Relaxed structures from a DFT study of randomly placed Al vacancies in NiAl (Pm-3m); 11.8 per 100 lattice sites, or 24% of the Al sites

They can include metastable forms, forms that only their symmetry keeps from distorting, and reference structures, such as a clean host or a free molecule. Many lattices were held, and may come from another functional. Learned potentials proposed many of the starting structures, and made any amorphous part.

A periodic cell (81 Al and 106 Ni atoms), relaxed in PBEsol with the lattice free:
187
Lattice="-0.0635 -11.1385 5.639 2.7563 -5.5881 -11.3483 13.7554 2.8542 2.8" pbc="T T T"
Al 4.118 -7.036 -10.015
Al 9.609 -4.259 -9.903
Ni 2.776 -5.614 -8.614
Ni 5.389 -8.313 -8.419
Ni 5.376 -5.602 -8.43
Ni 8.228 -5.601 -8.418
Ni 10.999 -5.61 -8.411
Ni 2.755 -8.24 -8.321
Al 4.02 -12.485 -7.156
Al 12.483 -4.203 -7.075
Al 15.162 -4.236 -7.147
Al 4.018 -9.749 -7.007
Al 6.82 -9.702 -6.994
Al 6.75 -6.96 -6.984
Al 9.62 -6.985 -6.975
Al 12.586 -6.96 -7.011
Al 6.828 -4.16 -7.006
Al 9.602 -4.168 -7.014
Al 3.864 -4.515 -6.773
Ni 2.602 -13.892 -5.814
Ni 2.489 -11.279 -5.847
Ni 5.352 -2.752 -5.811
Ni 5.413 -13.915 -5.709
Ni 10.978 -11.015 -5.673
Ni 16.305 -8.165 -5.671
Ni 11.048 -2.744 -5.675
Ni 5.358 -11.131 -5.604
Ni 8.246 -11.114 -5.619
Ni 2.664 -8.534 -5.614
Ni 11.06 -8.377 -5.602
Ni 5.318 -8.281 -5.567
Ni 8.162 -8.311 -5.578
Ni 8.139 -5.568 -5.553
Ni 11.082 -5.556 -5.628
Ni 13.923 -2.732 -5.642
Ni 2.987 -2.638 -5.595
Ni 8.228 -2.644 -5.62
Ni 13.858 -8.431 -5.488
Ni 5.579 -5.578 -5.485
Ni 14.017 -5.596 -5.518
Ni 2.124 -4.749 -4.943
Al 3.699 -6.708 -4.576
Al 4.036 -15.37 -4.39
Al 6.782 -15.357 -4.259
Al 3.895 -12.56 -4.298
Al 6.824 -12.548 -4.255
Al 12.271 -12.469 -4.3
Al 9.592 -9.727 -4.253
Al 9.576 -4.113 -4.291
Al 12.511 -4.144 -4.275
Al 12.444 -1.33 -4.328
Al 6.736 -9.729 -4.242
Al 12.487 -6.989 -4.208
Al 9.62 -6.949 -4.244
Ni 6.704 -3.908 -4.235
Al 15.497 -3.82 -3.943
Al 4.552 -1.626 -3.881
Ni 5.37 -5.612 -3.088
Ni 2.751 -3.018 -3.063
Ni 8.268 -2.537 -3.061
Ni 13.743 -13.982 -2.965
Ni 13.758 -11.013 -2.987
Ni 2.727 -8.336 -2.98
Ni 5.332 -8.274 -3.018
Ni 8.091 -5.552 -3.001
Ni 8.204 -13.932 -2.867
Ni 10.949 -13.944 -2.873
Ni 5.343 -11.191 -2.882
Ni 8.223 -11.139 -2.873
Ni 10.933 -11.087 -2.879
Ni 13.824 -8.498 -2.928
Ni 10.993 -8.399 -2.852
Ni 8.163 -8.333 -2.89
Ni 11.036 -5.501 -2.886
Ni 13.938 -5.508 -2.851
Ni 10.984 -2.69 -2.941
Ni 13.767 -2.664 -2.87
Ni 13.979 -0.134 -2.858
Ni 5.309 -13.978 -2.826
Ni 2.772 -11.239 -2.76
Ni 2.812 -5.428 -2.785
Ni 2.742 -14.078 -2.743
Al 6.629 -4.027 -1.764
Al 6.748 -6.899 -1.58
Al 9.522 -4.073 -1.554
Al 6.714 -1.375 -1.609
Al 6.745 -12.529 -1.465
Al 9.587 -12.492 -1.476
Al 12.398 -12.503 -1.513
Al 15.107 -12.452 -1.54
Al 6.826 -9.771 -1.47
Al 12.378 -9.771 -1.471
Al 4.093 -9.729 -1.479
Al 12.434 -6.968 -1.503
Al 1.372 -6.902 -1.492
Al 4.07 -6.888 -1.49
Al 9.568 -6.915 -1.518
Al 1.342 -4.166 -1.465
Al 12.437 -4.101 -1.509
Al 1.45 -1.496 -1.511
Al 9.587 -1.317 -1.461
Al 12.376 -1.341 -1.461
Al 1.392 -9.772 -1.425
Al 15.181 -7.091 -1.448
Ni 14.028 -2.695 -0.346
Ni 5.397 -5.371 -0.161
Ni 8.104 -5.422 -0.173
Ni 10.919 -11.122 -0.068
Ni 5.439 -8.282 -0.07
Ni 8.167 -8.287 -0.133
Ni 10.942 -8.348 -0.115
Ni 10.977 -5.475 -0.128
Ni 13.839 -5.507 -0.138
Ni 2.87 -2.795 -0.117
Ni 8.078 -2.707 -0.131
Ni 10.965 -2.696 -0.065
Ni 2.807 -0.085 -0.099
Ni 8.088 0.008 -0.091
Ni 2.827 -11.209 0.027
Ni 5.411 -11.23 0.011
Ni 8.178 -11.226 0.02
Ni 13.83 -11.117 -0.05
Ni 13.787 -8.412 -0.036
Ni 2.72 -8.288 0.001
Ni 2.744 -5.446 -0.028
Ni 5.467 -2.703 -0.037
Ni 5.509 -0.049 -0.021
Ni 13.685 0.002 -0.031
Ni 11.067 0.004 0.053
Al 12.43 -4.035 1.249
Al 6.823 -9.704 1.327
Al 9.528 -9.707 1.294
Al 9.538 -6.875 1.327
Al 12.361 -6.919 1.304
Al 6.812 -6.831 1.337
Al 9.553 -4.079 1.335
Al 1.358 -12.619 1.416
Al 1.35 -9.773 1.424
Al 12.366 -9.759 1.377
Al 15.193 -9.766 1.398
Al 4.099 -9.702 1.408
Al 1.282 -6.834 1.387
Al 4.117 -6.849 1.421
Al 1.202 -4.077 1.405
Al 6.809 -4.034 1.406
Al 9.481 -1.352 1.356
Al 9.613 1.356 1.405
Al 4.096 -4.084 1.46
Al 4.146 -1.38 1.465
Ni 13.594 0.047 2.597
Ni 10.844 -11.165 2.656
Ni 8.144 -11.149 2.685
Ni 10.973 -5.476 2.725
Ni 11.041 -2.642 2.677
Ni 13.618 -2.573 2.739
Ni 11.099 -0.054 2.722
Ni 13.718 2.743 2.671
Ni 2.84 -11.24 2.815
Ni 5.538 -10.928 2.85
Ni 2.695 -8.274 2.822
Ni 5.507 -8.26 2.85
Ni 8.159 -8.288 2.808
Ni 10.915 -8.325 2.77
Ni 13.731 -8.332 2.795
Ni 2.682 -5.454 2.84
Ni 13.732 -5.473 2.755
Ni 8.189 -5.442 2.849
Ni 5.514 -5.443 2.931
Ni 8.193 -2.709 2.891
Ni 5.496 -2.752 2.971
Al 12.306 -9.78 4.137
Al 1.324 -9.772 4.181
Al 9.481 -9.753 4.201
Al 12.313 -6.892 4.198
Al 9.628 -4.067 4.237
Al 12.328 -4.031 4.176
Al 4.137 -9.707 4.265
Al 4.077 -6.887 4.285
Al 6.862 -6.869 4.309
Al 9.59 -6.89 4.259
Ni 10.949 -8.392 5.638
Ni 13.663 -8.387 5.608
Ni 13.657 -5.438 5.621
Ni 8.14 -8.352 5.671
Ni 5.509 -8.319 5.701
Ni 10.97 -5.405 5.721
Al 12.301 -6.93 6.985

A periodic cell (81 Al and 106 Ni atoms), relaxed in PBEsol with the lattice free:
187
Lattice="-0.011 -5.5618 11.2107 -8.3498 8.3366 5.6104 -11.1436 -8.3528 -2.7967" pbc="T T T"
Al -9.787 -6.898 -1.421
Ni -13.821 -5.647 -0.172
Ni -11.203 -8.277 -0.056
Ni -11.229 -5.494 -0.139
Ni -8.521 -5.405 -0.042
Ni -8.417 -2.855 0.013
Ni -5.568 -2.795 0.031
Al -1.371 -1.379 1.343
Al -9.807 -6.817 1.397
Al -15.305 -4.306 1.375
Al -7.019 -4.2 1.448
Al -4.124 -4.184 1.415
Al -12.477 -1.514 1.445
Al -9.749 -1.447 1.429
Al -6.987 -1.401 1.42
Al -4.145 -1.364 1.401
Al -12.516 -6.891 1.468
Al -12.508 -4.274 1.465
Ni -5.576 0.112 2.724
Ni -2.73 0.127 2.688
Ni -5.567 2.663 2.688
Ni -8.455 -8.295 2.818
Ni -5.574 -5.558 2.802
Ni -16.696 -2.926 2.8
Ni -13.985 -2.877 2.841
Ni -5.566 -2.798 2.81
Ni -2.718 -2.781 2.782
Ni -16.776 0.02 2.787
Ni -13.905 -0.021 2.833
Ni -11.14 0.02 2.824
Ni -8.295 0.092 2.788
Ni -11.135 -8.238 2.902
Ni -8.528 -5.429 2.916
Ni -10.987 -2.971 2.85
Ni -8.398 -2.905 2.886
Ni -8.315 2.89 2.879
Ni -13.992 -5.643 2.979
Ni -11.067 -5.598 2.988
Al -12.517 -9.766 4.227
Al -9.772 -9.77 4.192
Al -7.031 -6.901 4.17
Al -12.532 -4.214 4.229
Al -4.161 -4.183 4.189
Al -18.146 -1.467 4.184
Al -15.385 -1.44 4.2
Al -12.506 -1.416 4.2
Al -9.718 -1.385 4.195
Al -6.946 -1.376 4.178
Al -4.141 -1.311 4.166
Al -1.383 -1.315 4.239
Al -15.332 1.415 4.209
Al -4.131 1.411 4.17
Al -9.77 1.458 4.191
Al -12.509 4.153 4.213
Al -6.939 1.521 4.264
Ni -11.149 -8.267 5.504
Ni -14.003 -5.667 5.467
Ni -11.071 -5.647 5.459
Ni -8.469 -5.523 5.476
Ni -8.38 -2.864 5.495
Ni -5.589 -2.793 5.541
Ni -11.077 -11.219 5.604
Ni -13.957 -8.313 5.567
Ni -8.434 -8.312 5.552
Ni -5.595 -5.559 5.553
Ni -16.745 -2.885 5.627
Ni -13.976 -2.832 5.565
Ni -11.065 -2.819 5.564
Ni -2.782 -2.76 5.594
Ni -16.773 0.001 5.619
Ni -13.949 -0.003 5.602
Ni -11.081 -0.012 5.598
Ni -8.352 -0.005 5.598
Ni -13.911 2.762 5.599
Ni -11.018 2.884 5.608
Ni -8.43 2.931 5.556
Ni -8.437 5.4 5.555
Ni -11.04 5.469 5.604
Ni -5.536 0.06 5.651
Ni -2.787 0.109 5.733
Ni -5.412 2.765 5.758
Al -12.529 -4.246 6.939
Al -7.006 -4.184 6.944
Al -12.481 1.404 6.941
Al -9.827 -9.759 7.025
Al -12.556 -9.747 7.005
Al -15.324 -6.958 7.044
Al -12.535 -6.955 6.965
Al -9.795 -6.952 7.019
Al -4.167 -6.992 7.011
Al -7.007 -6.938 6.987
Al -15.311 -4.242 6.987
Al -9.767 -4.173 6.984
Al -4.194 -4.18 6.998
Al -1.368 -4.188 7.011
Al -18.161 -1.412 6.989
Al -15.366 -1.436 7.036
Al -12.487 -1.419 6.971
Al -7.018 -1.415 7.008
Al -4.201 -1.393 7.011
Al -9.682 1.417 7.012
Al -6.979 1.419 7.013
Al -15.415 1.457 7.009
Al -6.975 4.132 7.014
Ni -5.494 2.764 8.337
Ni -11.136 -13.832 8.416
Ni -8.447 -11.107 8.393
Ni -8.412 -8.374 8.421
Ni -5.565 -8.345 8.406
Ni -8.387 -5.568 8.442
Ni -16.804 -5.509 8.432
Ni -5.561 -5.535 8.427
Ni -2.801 -5.524 8.443
Ni -19.421 -2.888 8.405
Ni -16.823 -2.92 8.393
Ni -13.882 -2.851 8.423
Ni -11.155 -2.808 8.389
Ni -8.387 -2.761 8.4
Ni -5.597 -2.783 8.43
Ni -2.818 -2.831 8.439
Ni -13.957 0.006 8.375
Ni -11.047 -0.022 8.354
Ni -8.365 -0.035 8.424
Ni -5.568 -0.016 8.424
Ni -11.038 2.778 8.393
Ni -8.376 2.836 8.433
Ni -8.393 5.495 8.405
Ni -13.912 -8.374 8.461
Ni -11.171 -8.428 8.501
Ni -13.869 -5.566 8.502
Ni -11.197 -5.546 8.479
Ni -11.232 -11.03 8.568
Al -7.003 -9.742 9.791
Al -15.386 -6.97 9.844
Al -15.326 -4.19 9.846
Al -9.8 -4.151 9.846
Al -6.959 -4.132 9.817
Al -15.374 -1.451 9.801
Al -12.524 -1.394 9.8
Al -9.74 -1.398 9.802
Al -12.462 1.368 9.76
Al -6.994 1.431 9.756
Al -9.721 4.133 9.837
Al -12.504 -7.025 9.881
Al -9.768 -6.977 9.861
Al -6.963 -6.944 9.853
Al -4.159 -6.884 9.883
Al -1.355 -4.122 9.869
Al -4.205 -1.493 9.867
Ni -8.332 -0.014 11.141
Ni -11.078 -8.55 11.196
Ni -13.905 -8.444 11.207
Ni -13.879 -5.574 11.234
Ni -16.84 -2.891 11.226
Ni -13.87 -2.801 11.209
Ni -11.21 -2.763 11.234
Ni -8.311 -2.779 11.202
Ni -13.934 -0.015 11.196
Ni -11.111 0.004 11.207
Ni -5.619 -0.027 11.158
Ni -11.093 2.715 11.199
Ni -8.252 2.839 11.229
Ni -16.823 -5.512 11.252
Ni -11.177 -5.526 11.257
Ni -8.344 -5.513 11.277
Ni -5.556 -5.452 11.297
Ni -2.821 -5.378 11.288
Ni -5.505 -2.971 11.292
Ni -2.752 -2.847 11.313
Al -15.336 -6.978 12.605
Al -15.346 -4.169 12.636
Al -9.712 -4.099 12.647
Al -6.946 -1.456 12.557
Al -15.327 -1.424 12.578
Al -9.775 -1.391 12.614
Al -4.182 -1.443 12.601
Al -9.675 1.386 12.624
Al -6.984 1.354 12.647
Al -12.527 -4.137 12.678
Ni -13.894 -2.768 14.025
Ni -11.152 -2.708 14.047
Ni -8.358 -0.13 14.12
Ni -5.624 -0.106 14.07
Ni -11.11 -0.025 14.063
Ni -8.261 2.861 14.058
Al -9.745 1.422 15.429
Al -6.997 1.318 15.472
